Relaxed structures from a DFT study of the etch step (*Ge)(*Si)SiCl2 + H(g) → (*Ge)SiHCl2 + *Si• (H• breaking the Si-Si back bond; once the site has reacted with 1 Cl2) on Si0.5Ge0.5(100)-(2×1), with one Cl on each dimer atom

They can include metastable forms and reference structures, such as a clean host or a free molecule. Learned potentials proposed many of the starting structures, and made any amorphous part.

A slab (Cl10Ge28H17Si28, net moment 1 μB), relaxed in r2SCAN+rVV10 with the first 32 atoms held:
83
Lattice="11.0667 0 0 0 11.0667 0 0 0 27.5" pbc="T T F"
H 3.596 0.844 6.008
H 9.13 0.837 6.005
H 4.705 1.918 6.013
H 10.255 1.961 6.027
H 0.814 3.578 6.035
H 6.37 3.603 6.013
H 1.926 4.693 6.019
H 7.489 4.716 6.039
H 9.122 6.337 6.039
H 3.593 6.367 6
H 4.722 7.495 6.027
H 10.248 7.492 6.04
H 0.82 9.111 6.042
H 6.348 9.117 6.04
H 1.931 10.231 6.012
H 7.464 10.232 6.009
Ge 2.767 0 6.954
Ge 8.3 0 6.954
Si 0 2.767 6.954
Ge 5.533 2.767 6.954
Ge 2.767 5.533 6.954
Si 8.3 5.533 6.954
Si 0 8.3 6.954
Si 5.533 8.3 6.954
Si 1.383 1.383 8.337
Ge 6.917 1.383 8.337
Si 4.15 4.15 8.337
Ge 9.683 4.15 8.337
Si 1.383 6.917 8.337
Si 6.917 6.917 8.337
Ge 4.15 9.683 8.337
Ge 9.683 9.683 8.337
Si 2.732 2.804 9.664
Si 0.044 5.514 9.719
Ge 5.528 5.541 9.712
Ge 2.729 8.305 9.728
Si 8.261 8.293 9.679
Si 5.546 11.052 9.729
Ge 0.005 0.041 9.755
Ge 8.353 2.721 9.764
Ge 4.114 1.406 11.013
Si 6.951 4.142 11.001
Ge 9.635 6.895 11.017
Si 1.393 4.118 11.124
Si 1.383 9.714 11.086
Si 9.731 1.385 11.221
Ge 4.129 6.948 11.177
Ge 6.915 9.64 11.159
Si 2.764 0.015 12.398
Ge 5.563 2.835 12.371
Si 8.217 5.503 12.377
Ge 11.026 8.325 12.394
Si 0.07 2.746 12.559
Ge 2.766 5.494 12.595
Si 5.524 8.275 12.621
Ge 8.364 11.022 12.611
Ge 9.662 4.217 13.809
Si 6.712 6.596 13.835
Si 4.119 9.779 13.832
Si 1.488 1.351 13.884
Ge 6.841 1.404 13.866
Ge 4.536 4.409 13.94
Ge 1.282 6.94 13.908
Si 9.72 9.573 13.963
Ge 2.281 8.843 15.049
Si 5.038 0.479 15.1
Ge 3.427 2.367 15.099
Si 10.513 6.008 15.125
Ge 8.635 7.624 15.091
Si 0.526 10.564 15.133
Ge 7.998 3.086 15.208
Cl 9.083 1.988 16.735
Cl 10.987 5.471 17.043
Cl 5.545 11.036 17.02
Cl 2.788 2.683 17.15
Cl 8.193 8.199 17.131
Cl 2.839 8.347 17.081
Cl 0.291 10.83 17.149
Cl 5.02 5.717 17.43
H 5.987 3.011 17.54
Si 5.929 4.186 18.421
Cl 7.817 4.761 18.885
Cl 4.899 3.743 20.106

A slab (Cl10Ge28H17Si28), relaxed in r2SCAN+rVV10 with the first 32 atoms held:
83
Lattice="11.0667 0 0 0 11.0667 0 0 0 25" pbc="T T F"
H 3.596 0.844 6.008
H 9.13 0.837 6.005
H 4.705 1.918 6.013
H 10.255 1.961 6.027
H 0.814 3.578 6.035
H 6.37 3.603 6.013
H 1.926 4.693 6.019
H 7.489 4.716 6.039
H 9.122 6.337 6.039
H 3.593 6.367 6
H 4.722 7.495 6.027
H 10.248 7.492 6.04
H 0.82 9.111 6.042
H 6.348 9.117 6.04
H 1.931 10.231 6.012
H 7.464 10.232 6.009
Ge 2.767 0 6.954
Ge 8.3 0 6.954
Si 0 2.767 6.954
Ge 5.533 2.767 6.954
Ge 2.767 5.533 6.954
Si 8.3 5.533 6.954
Si 0 8.3 6.954
Si 5.533 8.3 6.954
Si 1.383 1.383 8.337
Ge 6.917 1.383 8.337
Si 4.15 4.15 8.337
Ge 9.683 4.15 8.337
Si 1.383 6.917 8.337
Si 6.917 6.917 8.337
Ge 4.15 9.683 8.337
Ge 9.683 9.683 8.337
Si 2.743 2.79 9.653
Si 0.022 5.527 9.71
Ge 5.531 5.547 9.717
Ge 2.758 8.282 9.743
Si 8.254 8.297 9.684
Si 5.548 11.051 9.718
Ge 0.011 0.037 9.759
Ge 8.334 2.74 9.783
Ge 4.107 1.375 11.008
Si 6.92 4.159 11.047
Ge 9.605 6.889 11.035
Si 1.38 4.111 11.057
Si 1.407 9.702 11.072
Si 9.713 1.38 11.211
Ge 4.184 6.945 11.224
Ge 6.919 9.669 11.152
Ge 5.508 2.833 12.385
Si 8.207 5.499 12.442
Ge 11.015 8.349 12.364
Si 2.79 11.038 12.42
Si 0.089 2.737 12.499
Ge 2.741 5.457 12.533
Ge 8.339 11.047 12.641
Si 5.589 8.326 12.666
Si 1.435 1.288 13.831
Ge 9.755 4.216 13.753
Ge 1.306 6.945 13.806
Ge 6.779 1.422 13.883
Si 4.152 9.777 13.922
Ge 4.25 4.185 13.96
Si 6.952 6.832 13.97
Si 9.785 9.636 13.966
H 3.917 6.882 14.773
Ge 2.245 8.819 15.028
Ge 3.252 2.246 15.106
Ge 8.271 2.89 15.117
Si 10.64 5.974 15.093
Si 0.558 10.566 15.139
Si 4.99 0.531 15.18
Ge 8.918 7.712 15.153
Si 5.141 6.483 15.502
Cl 9.34 1.536 16.397
Cl 5.674 8.265 16.464
Cl 7.517 4.32 16.558
Cl 0.089 5.315 16.954
Cl 5.531 0.34 17.147
Cl 2.571 2.587 17.126
Cl 4.567 5.324 17.087
Cl 2.454 8.15 17.078
Cl 0.502 10.787 17.176
Cl 8.84 8.187 17.262

A slab (Cl10Ge28H17Si28, net moment 1 μB), relaxed in r2SCAN+rVV10 with the first 32 atoms held:
83
Lattice="11.0667 0 0 0 11.0667 0 0 0 27.5" pbc="T T F"
H 3.596 0.844 6.008
H 9.13 0.837 6.005
H 4.705 1.918 6.013
H 10.255 1.961 6.027
H 0.814 3.578 6.035
H 6.37 3.603 6.013
H 1.926 4.693 6.019
H 7.489 4.716 6.039
H 9.122 6.337 6.039
H 3.593 6.367 6
H 4.722 7.495 6.027
H 10.248 7.492 6.04
H 0.82 9.111 6.042
H 6.348 9.117 6.04
H 1.931 10.231 6.012
H 7.464 10.232 6.009
Ge 2.767 0 6.954
Ge 8.3 0 6.954
Si 0 2.767 6.954
Ge 5.533 2.767 6.954
Ge 2.767 5.533 6.954
Si 8.3 5.533 6.954
Si 0 8.3 6.954
Si 5.533 8.3 6.954
Si 1.383 1.383 8.337
Ge 6.917 1.383 8.337
Si 4.15 4.15 8.337
Ge 9.683 4.15 8.337
Si 1.383 6.917 8.337
Si 6.917 6.917 8.337
Ge 4.15 9.683 8.337
Ge 9.683 9.683 8.337
Si 5.529 0.022 9.727
Si 2.75 2.795 9.669
Si 0.056 5.51 9.686
Ge 5.529 5.534 9.72
Ge 2.758 8.264 9.733
Si 8.259 8.3 9.676
Ge 0.001 0.038 9.754
Ge 8.318 2.739 9.782
Ge 9.67 6.893 10.972
Si 1.406 9.689 11.043
Ge 4.131 1.441 11.082
Si 1.39 4.115 11.083
Si 6.93 4.17 11.07
Ge 6.891 9.674 11.12
Si 9.7 1.388 11.205
Ge 4.152 6.903 11.223
Si 8.286 5.532 12.354
Ge 11.045 8.325 12.354
Si 2.765 11.027 12.379
Si 0.076 2.736 12.496
Ge 5.563 2.878 12.521
Ge 2.716 5.449 12.604
Si 5.552 8.311 12.591
Ge 8.316 11.04 12.601
Ge 9.753 4.234 13.749
Si 1.371 1.219 13.801
Si 6.988 6.864 13.755
Si 4.11 9.738 13.846
Ge 1.281 6.949 13.891
Si 9.739 9.599 13.892
Ge 6.811 1.372 13.962
Ge 4.142 4.135 14.117
Ge 3.155 2.099 15.091
Ge 8.26 2.938 15.132
Si 10.538 6.026 15.125
Ge 8.786 7.74 15.063
Ge 2.234 8.855 15.065
Si 0.453 10.524 15.087
Si 4.964 0.424 15.157
Si 4.147 5.448 16.146
H 2.716 5.82 16.137
Cl 5.241 7.195 16.105
Cl 7.248 4.536 16.214
Cl 9.307 1.964 16.72
Cl 10.965 5.472 17.047
Cl 2.304 2.351 17.072
Cl 8.293 8.288 17.098
Cl 0.121 10.662 17.1
Cl 5.44 10.987 17.083
Cl 2.515 8.469 17.186
Cl 4.529 4.613 17.955

A slab (Cl10Ge28H17Si28, net moment 1 μB), relaxed in r2SCAN+rVV10 with the first 32 atoms held:
83
Lattice="11.0667 0 0 0 11.0667 0 0 0 27.5" pbc="T T F"
H 3.596 0.844 6.008
H 9.13 0.837 6.005
H 4.705 1.918 6.013
H 10.255 1.961 6.027
H 0.814 3.578 6.035
H 6.37 3.603 6.013
H 1.926 4.693 6.019
H 7.489 4.716 6.039
H 9.122 6.337 6.039
H 3.593 6.367 6
H 4.722 7.495 6.027
H 10.248 7.492 6.04
H 0.82 9.111 6.042
H 6.348 9.117 6.04
H 1.931 10.231 6.012
H 7.464 10.232 6.009
Ge 2.767 0 6.954
Ge 8.3 0 6.954
Si 0 2.767 6.954
Ge 5.533 2.767 6.954
Ge 2.767 5.533 6.954
Si 8.3 5.533 6.954
Si 0 8.3 6.954
Si 5.533 8.3 6.954
Si 1.383 1.383 8.337
Ge 6.917 1.383 8.337
Si 4.15 4.15 8.337
Ge 9.683 4.15 8.337
Si 1.383 6.917 8.337
Si 6.917 6.917 8.337
Ge 4.15 9.683 8.337
Ge 9.683 9.683 8.337
Si 5.529 0.016 9.725
Si 2.747 2.8 9.668
Si 0.056 5.507 9.694
Ge 5.519 5.537 9.716
Ge 2.752 8.268 9.735
Si 8.267 8.296 9.671
Ge 0.008 0.033 9.756
Ge 8.323 2.742 9.779
Ge 9.68 6.905 10.981
Ge 4.125 1.435 11.067
Si 1.395 4.118 11.099
Si 6.926 4.174 11.052
Si 1.407 9.688 11.061
Ge 6.9 9.664 11.109
Si 9.719 1.4 11.199
Ge 4.127 6.891 11.226
Si 8.264 5.549 12.339
Ge 0.006 8.304 12.388
Si 2.76 11.045 12.39
Si 0.085 2.743 12.519
Ge 5.563 2.867 12.483
Si 5.534 8.301 12.566
Ge 8.341 11.037 12.564
Ge 2.695 5.454 12.651
Ge 9.735 4.267 13.725
Si 6.956 6.871 13.75
Si 4.121 9.73 13.812
Si 1.375 1.223 13.854
Ge 6.827 1.356 13.893
Si 9.754 9.617 13.872
Ge 1.269 6.933 13.999
Ge 4.153 4.097 14.088
Ge 8.734 7.8 15.03
Si 5.029 0.386 15.112
Ge 3.221 2.04 15.114
Ge 8.29 2.893 15.063
Ge 2.281 8.871 15.081
Si 0.465 10.502 15.111
Si 10.429 6.057 15.158
Si 4.433 5.107 16.242
Cl 7.312 4.374 16.323
Cl 5.362 6.921 16.439
Cl 9.496 1.865 16.502
Cl 2.458 5.445 16.666
Cl 8.257 8.412 17.05
Cl 5.621 11.002 17.017
Cl 10.497 5.541 17.139
Cl 0.134 10.557 17.132
Cl 2.641 2.126 17.208
Cl 2.796 8.74 17.178
H 4.865 4.188 17.298

A slab (Cl10Ge28H17Si28, net moment 1 μB), relaxed in r2SCAN+rVV10 with the first 32 atoms held:
83
Lattice="11.0667 0 0 0 11.0667 0 0 0 27.5" pbc="T T F"
H 3.596 0.844 6.008
H 9.13 0.837 6.005
H 4.705 1.918 6.013
H 10.255 1.961 6.027
H 0.814 3.578 6.035
H 6.37 3.603 6.013
H 1.926 4.693 6.019
H 7.489 4.716 6.039
H 9.122 6.337 6.039
H 3.593 6.367 6
H 4.722 7.495 6.027
H 10.248 7.492 6.04
H 0.82 9.111 6.042
H 6.348 9.117 6.04
H 1.931 10.231 6.012
H 7.464 10.232 6.009
Ge 2.767 0 6.954
Ge 8.3 0 6.954
Si 0 2.767 6.954
Ge 5.533 2.767 6.954
Ge 2.767 5.533 6.954
Si 8.3 5.533 6.954
Si 0 8.3 6.954
Si 5.533 8.3 6.954
Si 1.383 1.383 8.337
Ge 6.917 1.383 8.337
Si 4.15 4.15 8.337
Ge 9.683 4.15 8.337
Si 1.383 6.917 8.337
Si 6.917 6.917 8.337
Ge 4.15 9.683 8.337
Ge 9.683 9.683 8.337
Si 5.544 0.002 9.715
Si 2.746 2.788 9.659
Si 0.049 5.507 9.687
Ge 5.542 5.531 9.722
Ge 2.755 8.271 9.727
Si 8.263 8.299 9.686
Ge 11.057 0.051 9.76
Ge 8.314 2.745 9.79
Ge 4.129 1.401 11.03
Ge 9.662 6.882 10.987
Si 1.396 9.693 11.031
Si 1.373 4.097 11.075
Si 6.926 4.165 11.092
Ge 6.932 9.707 11.145
Si 9.684 1.397 11.23
Ge 4.178 6.93 11.207
Ge 11.02 8.354 12.341
Si 8.298 5.513 12.401
Si 2.771 11.018 12.355
Si 0.06 2.732 12.528
Ge 5.503 2.844 12.459
Ge 2.687 5.494 12.526
Si 5.576 8.342 12.591
Ge 8.313 0.024 12.696
Si 1.361 1.172 13.784
Ge 9.759 4.228 13.848
Si 7.044 6.935 13.756
Ge 1.277 6.962 13.822
Si 4.142 9.769 13.826
Si 9.778 9.619 13.944
Ge 6.75 1.472 14.027
Ge 4.017 4.079 13.963
Ge 2.324 8.782 15.01
Ge 3.076 2.12 15.087
H 6.813 4.627 15.078
Ge 8.836 7.755 15.114
Si 0.563 10.457 15.123
Si 4.915 0.46 15.195
Si 10.611 6.055 15.154
Ge 8.349 2.881 15.309
Si 5.468 4.817 15.679
Cl 9.376 1.168 16.149
Cl 5.407 6.669 16.504
Cl 2.07 2.64 16.939
Cl 0.222 5.716 17.047
Cl 2.757 8.27 17.066
Cl 8.361 8.349 17.139
Cl 5.387 10.928 17.094
Cl 5.219 3.493 17.22
Cl 8.367 4.053 17.158
Cl 0.505 10.58 17.175
